Relaxed point defects in ZrTeRu (F-43m)

Each is one defect in a periodic cell, named by the atoms that it adds and removes. Nearby atoms may have rearranged, and its site needn't be the most stable one. Unless it was free, the lattice is the bulk crystal's, which may come from another functional.

One Ru vacancy (Ru35Te36Zr36, charge +2), relaxed in r2SCAN+rVV10:
107
Lattice="0 -6.2724 12.5449 12.5449 0 6.2724 -6.2724 12.5449 0" pbc="T T T"
Zr 0.061 0.055 0.059
Ru -1.546 4.681 1.598
Te -0.006 -0.003 3.14
Zr 3.08 0.056 3.081
Zr 0.056 3.083 3.084
Te 3.135 3.137 3.138
Zr -3.131 6.266 3.142
Te -0.003 6.272 3.139
Te -3.138 9.407 3.135
Zr -0.005 9.415 3.144
Ru 1.596 -1.541 4.681
Ru 4.679 1.543 4.681
Ru -1.545 1.598 4.684
Ru 1.538 4.683 4.684
Ru -1.569 7.844 4.704
Ru 4.698 7.835 4.698
Ru 1.568 10.982 4.704
Zr 0.011 0.01 6.28
Te 3.132 0 6.274
Zr 6.269 -0.005 6.267
Te 9.408 -0.001 6.269
Zr -3.132 3.141 6.274
Te -0.006 3.138 6.278
Zr 3.124 3.127 6.279
Te 6.259 3.125 6.265
Zr 9.407 3.125 6.281
Te -3.141 6.274 6.27
Zr -0.005 6.27 6.275
Te 3.124 6.264 6.266
Zr 6.269 6.264 6.268
Te 9.41 6.256 6.279
Te -6.263 9.415 6.26
Zr -3.13 9.417 6.269
Te -0.002 9.408 6.273
Zr 3.14 9.409 6.269
Te 6.268 9.401 6.267
Ru 4.703 -1.563 7.841
Ru 1.564 1.57 7.845
Ru 7.842 1.57 7.835
Ru 4.695 4.699 7.833
Ru -4.703 7.85 7.843
Ru 1.567 7.845 7.84
Ru 7.844 7.841 7.839
Ru 4.729 11.002 7.811
Ru -1.575 4.713 7.85
Zr 0.014 -3.141 9.406
Te 3.136 -3.133 9.408
Zr 6.274 -3.13 9.414
Te 0.004 -0.003 9.424
Zr 3.141 -0.002 9.417
Te 6.269 0.003 9.406
Zr 9.408 0.011 9.398
Te -3.144 3.138 9.418
Zr -0.005 3.142 9.42
Te 3.128 3.138 9.416
Zr 6.269 3.137 9.409
Te 9.404 3.134 9.409
Zr -3.146 6.285 9.408
Te -0.009 6.282 9.415
Zr 3.135 6.275 9.408
Te 6.268 6.264 9.402
Te 3.141 9.415 9.398
Zr 6.285 9.405 9.396
Ru 1.596 -1.586 11.004
Ru 7.849 -1.558 10.972
Ru -1.571 1.57 10.995
Ru 4.702 1.57 10.98
Ru -4.731 4.728 11.002
Ru 1.559 4.718 10.987
Ru 7.843 4.705 10.975
Ru -1.59 7.874 11.001
Ru 4.713 7.853 10.967
Te -0.002 -3.137 12.543
Te 6.276 -3.132 12.543
Zr 9.42 -3.128 12.541
Te 3.134 0.002 12.548
Zr 6.274 0 12.542
Te 9.416 0.006 12.541
Zr 3.137 3.142 12.547
Te 6.271 3.136 12.544
Te -3.133 6.269 12.54
Te 3.142 6.278 12.542
Zr 6.274 6.274 12.542
Zr 3.084 -3.187 12.602
Zr 0.008 0.004 12.56
Zr -3.145 3.131 12.558
Te -0.009 3.147 12.556
Zr 0.007 6.287 12.557
Ru 7.844 -4.697 14.115
Ru 4.684 -1.589 14.088
Ru 10.993 -1.563 14.115
Ru 1.562 1.569 14.117
Ru 7.842 1.569 14.117
Ru -1.591 4.732 14.142
Ru 4.707 4.71 14.116
Te 6.272 -6.27 15.68
Zr 6.28 -3.145 15.673
Te 9.422 -3.142 15.684
Zr 3.128 0.003 15.675
Te 6.267 -0.011 15.675
Zr 9.413 -0.002 15.686
Te 3.132 3.138 15.678
Zr 6.27 3.137 15.685
Zr 3.146 6.27 15.687
Te 6.273 6.273 15.68
Ru 7.842 -1.581 17.249
Ru 11.004 -4.728 17.272

One interstitial Ru atom (Ru37Te36Zr36, charge +2), relaxed in r2SCAN+rVV10:
109
Lattice="0 -6.2724 12.5449 12.5449 0 6.2724 -6.2724 12.5449 0" pbc="T T T"
Te -3.132 6.275 0.003
Ru 1.561 1.576 1.583
Ru -1.561 4.709 1.57
Te -0.008 0.003 3.138
Zr 3.139 -0.001 3.139
Te 6.269 0.001 3.133
Zr 0.006 3.144 3.137
Te 3.145 3.141 3.131
Zr -3.135 6.275 3.137
Te 0.002 6.281 3.133
Te -3.131 9.401 3.135
Zr 0 9.41 3.138
Ru 1.584 -1.584 4.692
Ru 4.7 1.572 4.709
Ru 1.592 4.73 4.683
Ru -1.564 7.836 4.713
Ru 4.713 7.852 4.696
Ru 1.566 10.981 4.703
Ru -1.568 1.572 4.789
Zr 0.037 -0.038 6.236
Te 0.064 3.199 6.21
Te 3.136 0.004 6.275
Zr 6.274 0.001 6.272
Te 9.404 0.001 6.267
Zr 12.531 0.013 6.289
Zr 3.144 3.141 6.268
Te 6.27 3.128 6.278
Zr 9.411 3.135 6.277
Te -3.134 6.273 6.278
Zr 0.006 6.277 6.271
Te 3.144 6.28 6.267
Zr 6.274 6.272 6.274
Zr -3.133 9.405 6.274
Te -0.004 9.413 6.27
Zr 3.135 9.411 6.271
Te 6.261 9.412 6.281
Ru 4.695 -1.561 7.841
Ru -1.568 1.567 7.841
Ru 1.485 1.57 7.841
Ru 7.849 1.567 7.848
Ru -1.568 4.623 7.843
Ru 4.699 4.7 7.838
Ru -4.705 7.841 7.849
Ru 1.56 7.834 7.832
Ru 7.846 7.846 7.836
Ru 4.696 10.987 7.85
Zr 0.005 -3.141 9.414
Te 3.139 -3.142 9.41
Zr 3.141 -0.003 9.413
Te 6.267 -0.004 9.399
Zr 9.406 -0.004 9.406
Te 3.139 3.128 9.403
Zr 6.274 3.137 9.408
Te 9.414 3.132 9.406
Zr 0.04 3.172 9.448
Zr -3.141 6.274 9.415
Te -0.005 6.268 9.403
Zr 3.139 6.272 9.41
Te 6.264 6.278 9.402
Zr -0.012 9.394 9.395
Te 3.13 9.397 9.399
Zr 6.273 9.407 9.41
Te 0.06 -0.065 9.47
Te -3.203 3.197 9.473
Ru -1.569 1.569 10.893
Ru 1.589 -1.587 10.999
Ru 7.818 -1.589 10.954
Ru 4.706 1.563 10.976
Ru -4.727 4.729 11.002
Ru 1.586 4.719 10.992
Ru 7.825 4.723 10.962
Ru -1.573 7.829 10.971
Ru 4.701 7.848 10.984
Te 0 -3.141 12.549
Te 6.266 -3.149 12.539
Zr 9.407 -3.142 12.543
Te 9.345 -0.067 12.48
Zr 0.004 -0.002 12.549
Te 3.139 -0.003 12.548
Zr 6.273 -0.005 12.539
Te -0.008 3.131 12.546
Zr 3.14 3.135 12.547
Te 6.268 3.129 12.547
Zr 9.372 3.175 12.509
Zr 0.003 6.271 12.549
Zr 6.271 6.273 12.547
Zr 3.149 -3.148 12.558
Zr -3.141 3.141 12.552
Te -3.143 6.276 12.555
Te 3.141 6.27 12.551
Te 6.267 9.402 12.551
Ru 7.846 -4.698 14.111
Ru 4.718 -1.56 14.108
Ru 10.979 -1.486 14.115
Ru 1.563 1.571 14.104
Ru 7.924 1.569 14.111
Ru -1.57 4.701 14.109
Ru 4.711 4.698 14.118
Zr 6.275 -3.139 15.683
Te 9.411 -3.14 15.675
Zr 3.152 0.016 15.669
Te 6.273 0.003 15.676
Zr 9.371 -0.038 15.718
Te 3.129 3.138 15.678
Zr 6.27 3.14 15.686
Zr 3.136 6.272 15.681
Te 6.262 6.275 15.684
Ru 10.977 -4.693 17.246
Ru 7.827 -1.583 17.268

One interstitial Zr atom (Ru36Te36Zr37, charge +4), relaxed in r2SCAN+rVV10:
109
Lattice="0 -6.2724 12.5449 12.5449 0 6.2724 -6.2724 12.5449 0" pbc="T T T"
Te -3.136 6.275 0.032
Ru 1.563 1.578 1.572
Ru -1.557 4.709 1.57
Te -0.003 0.003 3.107
Zr 3.142 0.007 3.135
Te 6.271 -0.002 3.138
Zr 0.009 3.141 3.118
Te 3.142 3.136 3.129
Zr -3.13 6.281 3.145
Te -0.008 6.282 3.143
Te -3.13 9.404 3.145
Zr -0.001 9.413 3.151
Ru 1.576 -1.569 4.705
Ru 4.707 1.579 4.706
Ru 1.591 4.731 4.685
Ru -1.564 7.846 4.723
Ru 4.706 7.847 4.7
Ru 1.567 10.98 4.705
Ru -1.565 1.575 4.767
Zr 0.098 -0.091 6.18
Te 0.075 3.221 6.196
Te 3.17 0.01 6.274
Zr 6.287 0.003 6.27
Te 9.412 -0.004 6.259
Zr 12.541 0.004 6.271
Zr 3.158 3.142 6.27
Te 6.278 3.128 6.276
Zr 9.42 3.13 6.268
Te -3.135 6.303 6.282
Zr 0.007 6.299 6.277
Te 3.143 6.281 6.277
Zr 6.271 6.276 6.276
Zr -3.126 9.416 6.285
Te 0.002 9.423 6.278
Zr 3.136 9.412 6.271
Te 6.262 9.404 6.28
Ru 4.704 -1.552 7.847
Zr -1.57 1.564 7.84
Ru 1.507 1.572 7.841
Ru 7.858 1.569 7.84
Ru -1.569 4.65 7.846
Ru 4.708 4.7 7.836
Ru 1.565 7.844 7.837
Ru 7.847 7.848 7.845
Ru 4.7 10.984 7.844
Ru -4.706 7.842 7.853
Zr 0.003 -3.159 9.411
Te 3.14 -3.131 9.406
Zr 6.27 -3.131 9.406
Zr 3.157 0.001 9.412
Te 6.279 0.007 9.399
Zr 9.414 -0.003 9.386
Te 3.165 3.133 9.405
Zr 6.281 3.133 9.403
Te 9.417 3.134 9.38
Zr -3.139 6.293 9.419
Te -0.005 6.306 9.407
Zr 3.14 6.275 9.407
Te 6.265 6.278 9.402
Te 3.139 9.401 9.4
Zr 6.27 9.407 9.408
Te 0.074 -0.079 9.487
Te -3.218 3.216 9.487
Zr 0.092 3.233 9.505
Ru -1.571 1.569 10.917
Ru 1.587 -1.585 10.998
Ru 7.821 -1.588 10.955
Ru 4.705 1.561 10.976
Ru -4.728 4.727 11
Ru 1.572 4.712 10.985
Ru 7.836 4.713 10.972
Ru -1.577 7.843 10.973
Ru 4.701 7.84 10.982
Zr 9.406 -3.163 12.542
Te -0.005 -3.144 12.54
Te 6.264 -3.143 12.545
Te 9.332 -0.081 12.465
Zr 6.255 -0.005 12.543
Te 6.242 3.127 12.547
Zr 9.318 3.234 12.455
Te 6.268 9.378 12.548
Zr 3.139 -3.138 12.55
Zr 0.001 -0.002 12.567
Te 3.13 0.003 12.551
Zr -3.141 3.141 12.569
Te -0.014 3.132 12.578
Zr 3.129 3.128 12.553
Te -3.137 6.279 12.553
Zr -0.007 6.276 12.553
Te 3.138 6.265 12.553
Zr 6.266 6.266 12.55
Ru 7.839 -4.705 14.107
Ru 4.707 -1.56 14.106
Ru 10.978 -1.508 14.113
Ru 1.556 1.566 14.112
Ru 7.902 1.569 14.112
Ru -1.577 4.705 14.117
Ru 4.702 4.69 14.117
Te 9.409 -3.17 15.67
Zr 6.27 -3.141 15.675
Zr 3.134 0.006 15.678
Te 6.241 0 15.677
Te 3.121 3.13 15.683
Zr 6.249 3.132 15.686
Zr 3.132 6.26 15.681
Te 6.261 6.263 15.675
Zr 9.316 -0.094 15.776
Ru 10.982 -4.701 17.238
Ru 7.839 -1.572 17.254

One Zr vacancy (Ru36Te36Zr35, charge -4), relaxed in r2SCAN+rVV10:
107
Lattice="0 -6.2724 12.5449 12.5449 0 6.2724 -6.2724 12.5449 0" pbc="T T T"
Ru -1.56 4.718 1.562
Ru 1.679 1.681 1.676
Te 0.005 -0.004 3.011
Zr 3.139 0.022 3.134
Te 6.265 0.002 3.139
Zr 0.028 3.136 3.127
Zr -3.133 6.273 3.126
Te 0.001 6.269 3.135
Te -3.145 9.414 3.127
Zr 0.001 9.42 3.138
Te 3.164 3.168 3.164
Zr 3.148 6.295 3.151
Ru 1.571 -1.563 4.711
Ru -1.556 1.567 4.698
Ru 4.731 1.592 4.726
Ru 1.585 4.729 4.723
Ru -1.568 7.843 4.704
Ru 4.708 7.847 4.715
Ru 1.558 10.985 4.713
Zr 0.009 -0.002 6.227
Zr -3.121 3.126 6.25
Zr 9.418 3.142 6.249
Te 3.155 -0.002 6.261
Zr 6.312 0.007 6.277
Te 9.524 0.003 6.272
Te 0.012 3.13 6.254
Zr 3.154 3.147 6.282
Te 6.288 3.162 6.28
Te -3.138 6.269 6.273
Zr 0.002 6.273 6.272
Te 3.14 6.288 6.285
Zr 6.276 6.317 6.28
Zr -3.146 9.408 6.272
Te 0.001 9.408 6.274
Zr 3.138 9.416 6.299
Te 6.273 9.526 6.276
Ru 4.706 -1.57 7.845
Ru 1.584 1.569 7.83
Ru 7.836 1.575 7.84
Ru -1.549 4.689 7.818
Ru -4.71 7.835 7.83
Ru 7.839 7.835 7.842
Ru 4.706 4.716 7.857
Ru 1.546 7.824 7.859
Ru 4.595 10.868 7.952
Te 3.12 -3.152 9.412
Zr -0.022 -3.142 9.405
Te 0.007 -0.018 9.381
Zr 3.137 -0.011 9.409
Te 6.275 -0.001 9.404
Zr 9.414 -0.02 9.399
Te -3.11 3.107 9.375
Zr 0.011 3.121 9.398
Te 3.138 3.13 9.412
Zr 6.285 3.137 9.409
Te 9.423 3.132 9.393
Zr -3.144 6.247 9.409
Te -0.019 6.258 9.413
Zr 3.126 6.263 9.426
Te 6.272 6.281 9.427
Zr -0.021 9.395 9.42
Te 3.103 9.379 9.436
Zr 6.251 9.411 9.411
Ru -4.595 4.593 10.866
Ru 1.568 -1.559 10.972
Ru 7.815 -1.576 10.987
Ru -1.547 1.545 10.954
Ru 4.703 1.572 10.975
Ru 1.558 4.69 10.978
Ru 7.845 4.702 10.978
Ru -1.574 7.833 10.98
Ru 4.683 7.821 11.002
Te 0 -3.255 12.54
Te 6.245 -3.138 12.545
Zr 9.392 -3.141 12.545
Te -3.133 0.004 12.54
Zr 0.005 -0.037 12.538
Te 3.132 -0.005 12.543
Zr 6.271 0.003 12.543
Te 9.408 -0.002 12.516
Zr -3.137 3.134 12.522
Te -0.011 3.115 12.544
Te 6.271 3.138 12.547
Te -3.261 6.266 12.547
Zr -0.044 6.265 12.547
Te 6.268 9.403 12.538
Zr 3.127 -3.14 12.566
Zr 3.138 3.137 12.557
Te 3.108 6.263 12.561
Zr 6.267 6.268 12.583
Ru 7.81 -4.692 14.103
Ru 10.967 -1.556 14.08
Ru 4.715 -1.539 14.122
Ru 1.573 1.569 14.117
Ru 7.852 1.56 14.086
Ru -1.561 4.704 14.111
Ru 4.7 4.707 14.108
Zr 6.274 -3.118 15.686
Te 9.379 -3.109 15.651
Te 6.273 0.025 15.68
Zr 9.415 0.001 15.662
Te 3.138 3.149 15.694
Zr 6.294 3.144 15.685
Zr 3.135 6.295 15.689
Te 6.266 6.27 15.797
Ru 10.869 -4.59 17.14
Ru 7.832 -1.534 17.238
